Relaxed crystal structures

GeS (R-3), relaxed in r2SCAN+rVV10:
{"group": "R-3", "cell": {"a": 17.109, "c": 3.399}, "sites": [["Ge", "18f", 0.1588, 0.0311, -0.0011], ["S", "18f", 0.2509, 0.0494, 0.4979]]}

GeS (Pmmn), relaxed in r2SCAN+rVV10:
{"group": "Pmmn", "origin": 2, "cell": {"a": 13.973, "b": 3.421, "c": 9.945}, "sites": [["Ge", "2a", 0.25, 0.25, 0.9392], ["Ge", "4f", 0.396, 0.25, 0.792], ["Ge", "4f", 0.339, 0.25, 0.5541], ["S", "2b", 0.25, 0.75, 0.0842], ["S", "4f", 0.4935, 0.75, 0.8378], ["S", "4f", 0.3923, 0.75, 0.4312]]}

GeSe (Pmmn), relaxed in r2SCAN+rVV10:
{"group": "Pmmn", "origin": 2, "cell": {"a": 14.492, "b": 3.602, "c": 10.168}, "sites": [["Ge", "2a", 0.25, 0.25, 0.931], ["Ge", "4f", 0.3901, 0.25, 0.7869], ["Ge", "4f", 0.3356, 0.25, 0.5547], ["Se", "2b", 0.25, 0.75, 0.0834], ["Se", "4f", 0.4906, 0.75, 0.8374], ["Se", "4f", 0.3925, 0.75, 0.4271]]}

GeS (I41/acd), relaxed in r2SCAN+rVV10:
{"group": "I4_1/acd", "origin": 2, "cell": {"a": 18.264, "c": 10.375}, "sites": [["Ge", "32g", 0.1488, 0.0659, 0.2799], ["Ge", "32g", 0.2709, 0.1125, 0.3421], ["S", "16e", 0.4428, 0, 0.25], ["S", "16f", 0.3915, 0.6415, 0.125], ["S", "32g", 0.3293, 0.8203, 0.3061]]}

GeS (I4/m), relaxed in r2SCAN+rVV10:
{"group": "I4/m", "cell": {"a": 10.306, "c": 3.433}, "sites": [["Ge", "8h", 0.1624, 0.0546, 0], ["S", "8h", 0.7977, 0.5855, 0]]}

CaGe3Se6 (R3), relaxed in r2SCAN:
{"group": "R3", "cell": {"a": 6.649, "c": 20.644}, "sites": [["Ca", "3a", 0, 0, 0.6667], ["Ge", "3a", 0, 0, 0.334], ["Ge", "3a", 0, 0, 0.0593], ["Ge", "3a", 0, 0, 0.9437], ["Se", "9b", 0.3239, 0.9587, 0.0861], ["Se", "9b", 0.6359, 0.9569, 0.9153]]}

Mg2HfGe5Se12 (P312), relaxed in r2SCAN:
{"group": "P312", "cell": {"a": 6.541, "c": 13.799}, "sites": [["Mg", "1e", "2/3", "1/3", 0], ["Mg", "1d", "1/3", "2/3", 0.5], ["Hf", "1b", 0, 0, 0.5], ["Ge", "1c", "1/3", "2/3", 0], ["Ge", "2g", 0, 0, 0.0859], ["Ge", "2i", "2/3", "1/3", 0.585], ["Se", "6l", 0.3441, 0.9808, 0.1224], ["Se", "6l", 0.0115, 0.3226, 0.6255]]}

Mg2SnGe5Se12 (P312), relaxed in r2SCAN:
{"group": "P312", "cell": {"a": 6.533, "c": 13.824}, "sites": [["Mg", "1e", "2/3", "1/3", 0], ["Mg", "1d", "1/3", "2/3", 0.5], ["Sn", "1b", 0, 0, 0.5], ["Ge", "1c", "1/3", "2/3", 0], ["Ge", "2g", 0, 0, 0.0858], ["Ge", "2i", "2/3", "1/3", 0.5856], ["Se", "6l", 0.3446, 0.9809, 0.1223], ["Se", "6l", 0.0146, 0.3298, 0.6275]]}

Mg4SnGe11Se24 (P312), relaxed in r2SCAN:
{"group": "P312", "cell": {"a": 6.509, "c": 27.49}, "sites": [["Sn", "1a", 0, 0, 0], ["Mg", "1c", "1/3", "2/3", 0], ["Mg", "1d", "1/3", "2/3", 0.5], ["Mg", "2i", "2/3", "1/3", 0.2517], ["Ge", "1b", 0, 0, 0.5], ["Ge", "2h", "1/3", "2/3", 0.2518], ["Ge", "2i", "2/3", "1/3", 0.0431], ["Ge", "2i", "2/3", "1/3", 0.5431], ["Ge", "2g", 0, 0, 0.2951], ["Ge", "2g", 0, 0, 0.2088], ["Se", "6l", 0.0154, 0.3301, 0.0643], ["Se", "6l", 0.0114, 0.3142, 0.5617], ["Se", "6l", 0.3456, 0.9813, 0.3134], ["Se", "6l", 0.636, 0.9812, 0.1902]]}

Mg4SnGe11Se24 (P312), relaxed in r2SCAN+rVV10:
{"group": "P312", "cell": {"a": 6.481, "c": 26.551}, "sites": [["Sn", "1a", 0, 0, 0], ["Mg", "1c", "1/3", "2/3", 0], ["Mg", "1d", "1/3", "2/3", 0.5], ["Mg", "2i", "2/3", "1/3", 0.2516], ["Ge", "1b", 0, 0, 0.5], ["Ge", "2h", "1/3", "2/3", 0.2516], ["Ge", "2i", "2/3", "1/3", 0.0445], ["Ge", "2i", "2/3", "1/3", 0.5445], ["Ge", "2g", 0, 0, 0.2964], ["Ge", "2g", 0, 0, 0.2071], ["Se", "6l", 0.0163, 0.3304, 0.0666], ["Se", "6l", 0.0124, 0.3146, 0.5639], ["Se", "6l", 0.3472, 0.982, 0.3154], ["Se", "6l", 0.6352, 0.982, 0.1879]]}

Mg4SnGe11Se24 (P2), relaxed in r2SCAN+rVV10:
{"group": "P2", "cell": {"a": 12.999, "b": 11.268, "c": 7.097, "beta": 107.83}, "sites": [["Mg", "1a", 0, 0.912, 0], ["Mg", "1b", 0, 0.1299, 0.5], ["Mg", "1c", 0.5, 0.4065, 0], ["Mg", "1d", 0.5, 0.6329, 0.5], ["Sn", "1a", 0, 0.3032, 0], ["Ge", "1b", 0, 0.7603, 0.5], ["Ge", "1c", 0.5, 0.7812, 0], ["Ge", "1d", 0.5, 0.2572, 0.5], ["Ge", "2e", 0.2962, 0.109, 1.0137], ["Ge", "2e", 0.2962, 0.9281, 0.5159], ["Ge", "2e", 0.7951, 0.6139, 1.0153], ["Ge", "2e", 0.7933, 0.4289, 0.513], ["Se", "2e", 0.105, 0.1045, 0.8918], ["Se", "2e", 0.1035, 0.9348, 0.3924], ["Se", "2e", 0.6029, 0.6054, 0.893], ["Se", "2e", 0.6014, 0.4344, 0.3921], ["Se", "2e", 0.3525, 0.3004, 0.123], ["Se", "2e", 0.3523, 0.737, 0.6244], ["Se", "2e", 0.8526, 0.8041, 0.1232], ["Se", "2e", 0.8492, 0.2373, 0.6145], ["Se", "2e", 0.3787, 0.0755, 0.761], ["Se", "2e", 0.3765, 0.9608, 0.26], ["Se", "2e", 0.8743, 0.5781, 0.7579], ["Se", "2e", 0.8756, 0.4661, 0.2612]]}

Mg4SnGe11Se24 (R3), relaxed in r2SCAN+rVV10:
{"group": "R3", "cell": {"a": 12.962, "c": 19.891}, "sites": [["Mg", "3a", 0, 0, 0.6667], ["Mg", "9b", 0.4989, -0.0019, 0.6663], ["Sn", "3a", 0, 0, 0.3337], ["Ge", "9b", 0.4999, 0, 0.3335], ["Ge", "3a", 0, 0, 0.0607], ["Ge", "9b", 0.5016, 0.0023, 0.061], ["Ge", "3a", 0, 0, 0.9417], ["Ge", "9b", 0.5011, 0.0023, 0.942], ["Se", "9b", 0.8266, 0.009, 0.0855], ["Se", "9b", 0.3262, 0.0081, 0.0855], ["Se", "9b", 0.8242, 0.5082, 0.0858], ["Se", "9b", 0.3246, 0.5006, 0.0887], ["Se", "9b", 0.1821, 0.0104, 0.9148], ["Se", "9b", 0.682, 0.0094, 0.9152], ["Se", "9b", 0.6833, 0.5091, 0.9152], ["Se", "9b", 0.1753, 0.5025, 0.9118]]}
